Relaxed structures: amorphous Ca68Ti32

A learned potential made each cell by melting and quenching, and DFT then relaxed it at 0 K.

A cell of the glass, with its volume free (Ca68Ti32), relaxed in r2SCAN:
100
Lattice="15.2272 0 0 0 15.2272 0 0 0 15.2272" pbc="T T T"
Ca 6.898 0.616 0.111
Ca 8.989 9.432 0.069
Ca 11.065 2.306 0.219
Ca 5.879 6.888 0.233
Ca 2.303 5.67 0.275
Ti 3.689 11.653 0.257
Ca 11.509 6.371 0.395
Ca 13.437 14.699 0.691
Ti 3.359 14.22 0.836
Ca 14.715 3.202 0.94
Ca 0.651 12.3 0.862
Ca 12.863 10.041 1.1
Ca 3.564 2.48 1.282
Ca 7.851 3.842 1.311
Ca 2.415 8.979 1.443
Ca 6.611 12.489 1.634
Ca 14.66 6.669 2.753
Ca 8.488 6.979 3.13
Ca 10.12 11.761 3.18
Ca 1.24 15.203 3.242
Ca 9.224 0.461 3.344
Ca 5.659 9.246 3.335
Ca 4.861 5.22 3.401
Ca 11.137 4.343 3.456
Ca 5.348 0.756 3.638
Ca 3.104 11.938 3.806
Ca 12.94 1.162 3.977
Ca 11.707 8.389 4.218
Ca 1.443 3.527 4.368
Ca 14.017 12.024 4.51
Ca 2.551 7.408 5.064
Ca 6.767 12.802 5.136
Ca 7.707 3.684 5.155
Ca 8.478 9.523 5.852
Ca 13.553 4.678 6.107
Ca 10.952 13.677 6.347
Ca 14.604 8.418 6.475
Ca 3.297 14.648 6.474
Ca 10.609 2.324 6.868
Ca 4.284 3.078 6.889
Ca 10.168 6.274 6.911
Ca 14.823 0.155 7.041
Ca 5.982 6.647 6.961
Ca 7.181 0.433 7.085
Ca 4.883 10.348 7.246
Ca 1.197 11.616 7.68
Ca 11.523 9.868 8.087
Ca 1.403 4.535 8.22
Ca 8.253 12.126 8.385
Ca 2.564 7.984 8.719
Ti 5.059 13.245 8.81
Ti 1.876 1.366 9.087
Ca 13.23 2.376 9.489
Ca 6.933 3.182 9.502
Ca 13.597 6.32 9.534
Ca 13.193 12.973 9.486
Ti 4.418 0.635 9.576
Ti 2.286 13.999 9.611
Ca 9.942 0.01 9.791
Ca 8.145 8.461 9.787
Ti 6.802 14.584 10.125
Ca 10.329 4.652 10.219
Ti 3.439 11.537 10.191
Ca 14.65 9.626 10.299
Ti 15.145 0.039 10.631
Ti 4.915 9.395 10.645
Ti 3.467 2.978 10.752
Ca 5.232 6.257 10.932
Ti 0.772 2.813 11.006
Ti 6.362 11.84 10.992
Ti 1.144 12.296 11.389
Ti 2.318 9.473 11.501
Ti 4.548 13.857 11.463
Ca 9.792 11.737 11.576
Ti 2.29 0.616 11.703
Ca 1.729 5.968 11.757
Ti 5.619 1.143 11.863
Ca 11.411 8.251 12.114
Ca 12.278 0.105 12.455
Ti 7.423 14.087 12.461
Ca 8.768 2.066 12.576
Ti 6.526 9.206 12.721
Ca 13.381 4.371 12.807
Ti 4.395 11.057 12.798
Ti 15.059 1.47 13.079
Ca 13.463 11.678 13.094
Ca 8.52 5.98 13.164
Ti 0.336 14.195 13.189
Ti 2.118 2.904 13.364
Ti 3.88 8.457 13.361
Ti 2.773 13.221 13.525
Ca 5.315 3.813 13.58
Ti 7.196 11.624 13.651
Ti 1.8 10.562 13.752
Ti 3.879 0.589 13.918
Ca 14.928 8.061 13.856
Ti 5.258 13.446 14.158
Ca 9.844 13.519 14.923
Ti 1.457 0.724 15.008
Ti 5.608 9.903 15.061

A cell of the glass, with its volume free (Ca68Ti32), relaxed in r2SCAN:
100
Lattice="15.1894 0 0 0 15.1894 0 0 0 15.1894" pbc="T T T"
Ca 12.374 5.201 0.246
Ca 8.783 5.153 0.503
Ca 1.109 5.093 0.566
Ti 8.836 13.687 0.621
Ca 7.182 8.434 0.773
Ca 4.763 4.966 0.88
Ti 4.687 10.238 0.873
Ca 13.467 10.32 0.865
Ca 3.242 13.285 0.918
Ti 6.28 12.47 1.186
Ti 10.028 11.345 1.604
Ca 1.888 8.703 1.694
Ca 6.271 0.562 1.952
Ca 11.872 13.868 2.009
Ca 2.8 1.987 2.432
Ca 10.523 8.287 2.413
Ca 14.111 2.819 2.625
Ca 9.709 1.451 2.707
Ti 7.614 10.848 2.937
Ca 0.044 14.375 3
Ca 14.07 7.112 3.121
Ti 4.822 10.983 3.225
Ti 8.894 13.223 3.314
Ca 7.076 4.088 3.529
Ca 4.819 7.768 3.466
Ca 10.953 4.794 3.861
Ti 6.174 13.187 3.888
Ca 2.097 5.034 4.271
Ca 13.137 11.319 4.385
Ti 9.98 10.896 4.515
Ca 1.692 10.912 4.608
Ca 3.35 14.179 4.567
Ca 8.335 7.175 5.044
Ca 12.373 1.038 5.262
Ti 10.508 13.583 5.312
Ti 8.022 14.96 5.268
Ti 6.589 9.799 5.358
Ti 7.811 12.146 5.556
Ca 5.355 1.897 5.652
Ti 4.91 11.778 5.961
Ca 1.087 1.513 6.149
Ca 13.813 4.608 6.086
Ca 11.81 8.247 6.14
Ca 9.253 2.5 6.44
Ca 5.052 5.553 6.466
Ca 0.625 7.653 6.512
Ti 5.965 14.069 6.604
Ti 9.005 9.994 7.018
Ti 11.138 11.784 6.969
Ca 3.891 8.971 7.094
Ca 13.924 13.818 7.426
Ti 8.77 12.99 7.709
Ti 6.586 10.721 7.807
Ca 2.745 12.774 8.03
Ti 10.71 14.596 8
Ti 7.715 0.206 8.143
Ca 10.48 5.336 8.116
Ca 13.975 10.355 8.282
Ca 1.791 4.417 8.436
Ca 7.475 7.628 8.562
Ca 13.11 2.23 8.739
Ca 4.116 0.889 8.861
Ca 6.854 3.694 9.089
Ti 6.38 13.166 9.178
Ti 11.018 12.223 9.459
Ca 13.762 6.381 9.689
Ti 8.382 11.15 9.655
Ca 10.777 8.891 9.802
Ca 4.393 6.662 10.09
Ti 8.965 13.849 10.245
Ca 1.384 8.7 10.408
Ca 9.914 1.982 10.589
Ca 4.644 10.581 10.567
Ca 0.927 1.074 10.82
Ca 0.531 12.614 10.771
Ca 6.652 0.544 11.365
Ca 12.262 14.412 11.411
Ti 10.059 11.665 11.81
Ca 10.189 5.53 11.997
Ti 7.385 12.012 12.031
Ca 7.425 8.73 12.146
Ca 13.167 10.593 12.095
Ca 13.579 3.609 12.24
Ca 2.135 4.622 12.254
Ca 3.708 13.72 12.273
Ca 6.433 4.824 12.636
Ti 9.253 13.8 13.157
Ca 14.627 7.458 13.483
Ca 3.967 7.834 13.74
Ca 1.801 10.683 13.733
Ca 4.232 1.828 13.96
Ca 10.566 8.829 14.04
Ti 5.393 11.181 13.966
Ti 6.673 13.686 14.04
Ca 8.216 1.765 14.281
Ca 14.484 13.476 14.342
Ti 10.843 12.17 14.476
Ca 11.755 1.201 14.591
Ca 0.542 1.592 14.613
Ti 8.089 11.39 14.617

A cell of the glass, with its volume free (Ca68Ti32), relaxed in r2SCAN:
100
Lattice="15.189 0 0 0 15.189 0 0 0 15.189" pbc="T T T"
Ca 4.067 7.401 0.055
Ca 2.257 14.532 0.155
Ca 6.631 4.477 0.287
Ti 4.472 1.704 0.365
Ca 7.906 0.406 0.832
Ca 13.254 8.258 0.884
Ca 7.364 8.726 1.212
Ca 10.943 11.074 1.245
Ca 13.994 13.965 1.165
Ca 11.878 2.356 1.384
Ti 3.296 3.816 1.542
Ca 0.78 10.652 1.511
Ca 9.87 6.042 1.633
Ca 0.251 2.713 2.249
Ca 5.143 13.947 2.201
Ti 3.066 1.326 2.714
Ti 5.416 2.618 2.808
Ca 1.769 6.577 3.011
Ca 7.863 11.794 3.106
Ca 10.761 14.471 3.225
Ca 8.568 3.039 3.276
Ca 4.112 9.852 3.343
Ca 13.082 5.691 3.427
Ca 5.752 5.889 3.492
Ca 1.98 13.344 4.03
Ca 10.717 8.784 4.332
Ca 13.062 11.767 4.255
Ti 3.465 3.333 4.397
Ca 14.273 0.349 4.732
Ti 4.669 0.876 4.742
Ca 7.808 0.17 5.144
Ca 11.652 2.827 5.127
Ca 15.046 8.799 5.44
Ti 2.123 1.199 5.59
Ca 9.09 5.705 5.723
Ca 0.408 4.058 5.83
Ca 6.832 8.824 5.819
Ti 5.94 2.972 5.888
Ca 5.397 12.713 5.863
Ca 3.696 5.995 6.448
Ca 9.34 11.815 6.382
Ca 15.121 12.736 7.113
Ti 3.59 2.711 7.169
Ca 2.946 10.453 7.191
Ca 11.628 14.536 7.23
Ti 5.195 0.439 7.31
Ti 2.815 14.34 7.295
Ca 12.543 6.313 7.397
Ca 9.081 2.485 7.73
Ti 0.724 0.666 7.864
Ca 12.21 10.279 7.961
Ca 13.259 2.61 8.453
Ca 6.798 5.098 8.614
Ti 1.385 3.263 8.837
Ca 1.056 6.857 8.819
Ti 5.747 2.266 8.886
Ca 6.674 11.065 8.903
Ca 7.95 14.546 8.972
Ca 5.008 7.882 9.226
Ca 9.159 8.204 9.18
Ti 4.437 13.615 9.214
Ti 3.683 4.155 9.425
Ti 3.154 1.091 9.582
Ti 1.696 13.891 9.812
Ca 0.062 10.377 9.886
Ti 0.44 1.323 10.293
Ca 13.604 13.848 10.443
Ca 10.536 4.793 10.452
Ca 10.864 1.03 10.873
Ca 3.423 10.658 10.923
Ti 5.746 0.332 11
Ti 7.66 2.351 11.008
Ca 9.867 11.94 10.951
Ca 12.827 7.83 11.09
Ca 14.712 4.546 11.297
Ti 5.238 3.42 11.378
Ti 6.325 12.922 11.523
Ti 2.36 2.985 11.643
Ti 3.76 13.631 11.722
Ca 3.225 6.301 11.792
Ti 1.816 0.285 12.084
Ca 7.313 5.787 12.24
Ca 6.543 9.391 12.378
Ti 7.973 14.964 12.366
Ca 0.745 12.563 12.955
Ti 3.895 1.335 13.062
Ca 12.794 10.972 13.246
Ca 0.801 8.746 13.268
Ca 14.066 1.45 13.366
Ti 6.434 1.754 13.372
Ca 9.988 8.355 13.556
Ti 5.622 14.387 13.624
Ca 9.542 2.875 13.734
Ti 3.906 3.93 13.93
Ca 12.313 5.244 14.058
Ca 11.024 14.336 14.143
Ca 7.979 12.129 14.405
Ti 1.985 2.421 14.557
Ca 4.191 11.338 14.65
Ca 0.794 5.334 14.79

A cell of the glass, with its volume free (Ca68Ti32), relaxed in r2SCAN:
100
Lattice="15.1972 0 0 0 15.1972 0 0 0 15.1972" pbc="T T T"
Ca 6.507 12.96 0.034
Ti 1.044 4.526 0.057
Ca 2.296 14.489 0.237
Ca 2.991 7.058 0.463
Ca 2.996 10.907 0.747
Ti 11.287 4.704 0.883
Ca 4.915 1.432 1.12
Ti 1.472 2.282 1.349
Ca 14.019 13.288 1.317
Ca 11.645 1.354 1.751
Ti 14.03 3.7 1.754
Ti 13.113 6.405 1.866
Ca 11.943 9.988 2.01
Ca 8.244 3.682 2.235
Ca 6.535 7.114 2.183
Ti 0.548 5.901 2.344
Ca 0.186 9.221 2.514
Ca 7.934 15.146 2.665
Ca 10.037 7.1 2.809
Ca 3.874 4.427 2.924
Ti 14.991 1.055 3.023
Ca 7.257 10.777 2.999
Ca 10.626 13.245 3.313
Ti 11.652 4.379 3.399
Ca 4.678 13.508 3.39
Ti 1.027 3.441 3.636
Ti 2.483 1.231 3.659
Ca 3.754 8.983 3.871
Ti 14.075 4.977 4.148
Ca 1.245 13.2 4.089
Ti 13.102 2.505 4.589
Ca 5.743 1.894 4.921
Ca 13.318 11.788 4.904
Ti 13.311 15.131 4.917
Ca 13.101 7.773 5.05
Ca 1.703 6.31 5.348
Ca 9.979 10.113 5.31
Ca 10.195 1.569 5.384
Ti 0.56 0.929 5.632
Ca 8.741 4.864 5.796
Ca 7.613 13.477 5.985
Ti 2.476 2.825 6.072
Ca 6.888 8.255 6.274
Ca 0.863 10 6.362
Ti 15.087 3.856 6.455
Ti 12.462 4.403 6.453
Ca 4.671 11.208 6.615
Ca 3.406 14.877 6.891
Ti 13.257 1.747 7.131
Ca 5.087 5.056 7.055
Ca 11.054 13.895 7.502
Ti 14.502 6.37 7.766
Ca 10.769 7.115 7.842
Ca 14.749 13.715 7.887
Ca 12.526 10.182 8.021
Ca 7.483 1.686 8.104
Ti 0.838 1.933 8.112
Ti 1.552 4.519 8.351
Ca 2.781 7.795 8.459
Ca 8.771 10.786 8.699
Ti 13.984 4.016 8.931
Ca 4.015 2.512 9.426
Ca 10.72 3.675 9.411
Ca 5.893 13.539 9.446
Ca 2.235 11.64 9.456
Ca 7.764 6.705 9.986
Ti 13.034 6.39 10.11
Ca 5.424 9.632 10.111
Ca 14.784 9.124 10.236
Ti 0.44 5.863 10.295
Ca 13.352 0.887 10.529
Ti 0.792 3.099 10.563
Ca 2.027 15.113 10.793
Ca 9.283 15.109 10.946
Ca 11.96 12.288 11.031
Ca 3.94 5.79 11.286
Ca 7.416 3.38 11.506
Ca 10.84 8.604 11.598
Ti 14.031 4.231 11.849
Ca 8.003 11.721 12.129
Ti 11.62 5.514 12.323
Ca 5.46 0.385 12.5
Ti 13.722 6.958 12.646
Ca 4.029 12.16 12.601
Ca 1.987 8.919 12.694
Ca 0.143 12.766 12.697
Ti 0.905 5.755 12.984
Ca 2.629 2.711 13.239
Ca 11.161 2.605 13.288
Ca 5.852 8.757 13.813
Ca 8.844 5.928 14.063
Ca 13.522 10.01 14.068
Ca 14.514 1.542 14.202
Ti 13.451 4.834 14.384
Ca 10.707 13.423 14.517
Ca 8.22 1.348 14.563
Ca 5.45 4.551 14.558
Ti 11.987 7.112 14.752
Ca 9.27 9.652 15.027
Ti 15.002 7.037 15.135

A cell of the glass, with its volume free (Ca68Ti32), relaxed in r2SCAN:
100
Lattice="15.188 0 0 0 15.188 0 0 0 15.188" pbc="T T T"
Ca 11.026 14.887 0.092
Ti 0.037 7.417 0.206
Ti 13.02 5.835 0.425
Ca 5.769 11.495 0.694
Ca 0.41 3.719 0.865
Ca 1.949 12.834 0.865
Ca 14.777 0.279 1.804
Ca 12.055 2.97 1.846
Ca 12.496 8.679 1.762
Ca 6.301 4.561 1.896
Ca 8.222 8.914 1.858
Ca 2.768 5.978 1.977
Ca 7.298 0.562 2.057
Ca 3.384 1.69 2.318
Ca 9.081 12.479 2.315
Ca 13.128 12.187 2.401
Ca 0.867 9.748 2.546
Ca 4.56 8.834 3.064
Ca 10.534 5.964 3.43
Ca 14.314 6.012 3.458
Ca 4.872 13.303 3.539
Ca 11.458 15.095 4.165
Ca 0.708 2.711 4.578
Ca 1.285 13.883 4.641
Ca 7.315 6.815 4.749
Ca 10.617 10.057 4.771
Ca 8.737 2.788 5.008
Ca 5.256 1.421 5.332
Ca 6.942 10.599 5.297
Ca 1.64 7.549 5.436
Ca 4.028 4.783 5.618
Ca 12.497 3.472 5.844
Ca 14.366 10.7 5.812
Ca 8.249 14.035 5.774
Ca 3.051 10.895 5.865
Ca 12.818 7.331 6.735
Ca 13.911 0.156 6.999
Ca 4.935 8.073 7.295
Ca 4.926 13.637 7.626
Ca 2.334 1.075 7.665
Ca 0.675 4.877 7.665
Ca 7.287 4.815 7.805
Ca 9.217 8.192 7.781
Ti 6.933 1.111 7.949
Ca 11.607 12.198 7.898
Ca 10.275 0.78 8.264
Ti 4.897 3 8.437
Ca 1.039 12.67 8.46
Ca 10.746 4.543 8.937
Ca 1.167 8.602 8.959
Ca 7.945 11.628 8.96
Ti 3.515 5.853 9.282
Ti 5.006 0.835 10.023
Ti 7.38 2.432 9.972
Ca 14.296 2.793 10.047
Ca 4.242 10.631 9.988
Ti 2.67 3.489 10.102
Ti 7.632 15.021 10.404
Ca 13.501 6.546 10.483
Ca 6.343 7.46 10.538
Ti 5.526 4.192 10.587
Ca 13.986 14.35 10.691
Ti 5.814 13.308 10.838
Ti 3.263 13.776 10.779
Ti 2.124 0.917 10.898
Ca 13.247 10.286 11.145
Ti 1.439 5.729 11.228
Ca 10.158 8.339 11.385
Ti 3.068 7.833 11.508
Ca 10.329 12.917 11.521
Ca 10.324 1.388 11.803
Ca 8.546 4.915 11.795
Ti 4.015 5.368 11.937
Ca 1.284 11.378 12.017
Ti 4.104 2.405 12.324
Ti 1.431 3.175 12.447
Ti 6.889 1.679 12.507
Ca 7.164 10.518 12.614
Ti 4.827 15.055 12.574
Ti 0.483 8.052 12.748
Ca 12.097 4.288 13.012
Ti 4.247 12.624 13.061
Ti 2.152 14.429 13.164
Ti 5.996 4.078 13.48
Ca 14.22 1.404 13.607
Ti 15.032 5.426 13.635
Ti 13.114 7.515 13.675
Ti 2.388 6.543 13.751
Ca 7.567 13.986 13.843
Ca 13.867 12.926 14.059
Ca 5.744 7.234 14.322
Ti 3.291 4.012 14.367
Ti 2.52 1.478 14.497
Ca 2.866 9.576 14.533
Ti 14.405 9.791 14.472
Ca 10.797 10.64 14.48
Ca 9.808 6.62 14.828
Ti 5.204 2.047 14.854
Ca 8.87 2.962 14.996
Ti 4.357 14.648 15.119

A cell of the glass, with its volume free (Ca68Ti32), relaxed in r2SCAN:
100
Lattice="15.149 0 0 0 15.149 0 0 0 15.149" pbc="T T T"
Ca 0.623 8.193 0.078
Ca 14.156 13.32 0.053
Ti 2.709 1.712 0.234
Ca 13.982 4.652 0.153
Ca 8.406 0.414 0.587
Ti 2.236 14.003 0.711
Ca 10.619 6.455 0.75
Ca 7.86 8.911 0.773
Ca 3.956 10.736 0.858
Ca 11.942 9.991 0.993
Ca 4.701 6.627 1.066
Ca 14.887 1.279 1.186
Ca 10.921 2.773 1.835
Ca 5.304 14.051 1.995
Ca 0.509 11.235 2.362
Ca 5.14 2.447 2.459
Ca 11.652 14.34 2.589
Ca 1.49 4.345 2.771
Ca 8.596 12.043 2.788
Ca 13.963 7.768 3.242
Ca 8.043 5.033 3.405
Ca 2.281 0.535 3.649
Ca 2.516 8.248 3.747
Ca 9.856 8.519 4.039
Ca 8.109 0.641 4.296
Ca 11.724 5.306 4.342
Ca 3.532 12.023 4.535
Ca 4.579 5.305 4.598
Ca 6.14 8.894 4.566
Ca 13.662 2.243 4.7
Ca 12.233 11.131 4.728
Ca 14.739 13.802 4.801
Ca 0.497 10.124 6.207
Ca 4.893 0.052 6.325
Ca 7.151 12.197 6.355
Ca 9.946 2.93 6.493
Ca 11.11 14.348 6.478
Ca 2.298 2.878 6.612
Ca 0.697 6.229 6.558
Ca 12.543 7.858 6.767
Ca 8.43 6.47 6.882
Ca 6.068 3.325 7.228
Ca 4.058 6.763 7.757
Ca 1.953 13.417 7.784
Ca 13.095 4.353 7.956
Ca 9.966 10.315 7.962
Ca 4.114 10.581 8.116
Ca 14.761 1.07 8.161
Ca 13.713 12.443 8.32
Ca 8.027 15.123 8.454
Ti 1.364 8.671 9.036
Ti 3.292 0.823 9.228
Ti 4.776 13.753 9.36
Ti 3.711 3.346 9.645
Ti 1.086 4.446 9.622
Ca 6.872 8.398 9.629
Ca 13.31 9.383 9.729
Ca 11.267 1.411 9.775
Ca 10.775 6.512 9.914
Ti 14.816 6.617 9.935
Ti 5.676 1.383 10.033
Ca 8.185 3.817 9.984
Ti 2.506 6.521 10.525
Ca 7.264 12.031 10.471
Ti 5.216 5.503 10.638
Ti 1.633 11.144 10.555
Ca 10.918 12.998 10.664
Ti 1.396 2.101 10.762
Ti 3.385 9.068 10.835
Ti 2.497 14.068 10.991
Ca 13.646 3.508 11.428
Ca 14.446 14.523 11.41
Ti 0.887 8.546 11.591
Ti 4.047 11.933 11.609
Ti 5.134 14.476 11.852
Ti 3.003 4.24 11.982
Ti 3.549 1.544 12.115
Ca 8.262 0.617 12.161
Ti 5.757 3.226 12.172
Ti 0.693 5.498 12.29
Ca 9.887 9.629 12.309
Ca 7.955 6.441 12.633
Ca 13.866 10.91 12.75
Ca 12.898 7.206 12.875
Ca 10.491 3.927 13.041
Ca 5.599 9.099 13.028
Ti 2.722 7.347 13.137
Ti 2.439 10.21 13.086
Ti 1.555 12.638 13.085
Ti 4.886 5.65 13.258
Ti 1.079 2.788 13.439
Ti 1.669 0.113 13.554
Ca 12.107 0.895 13.802
Ti 3.899 13.599 13.928
Ca 6.882 12.47 14.06
Ti 5.194 0.941 14.29
Ca 10.488 12.778 14.328
Ti 4.399 3.408 14.441
Ti 2.246 4.959 14.599
Ca 7.456 3.875 15.03
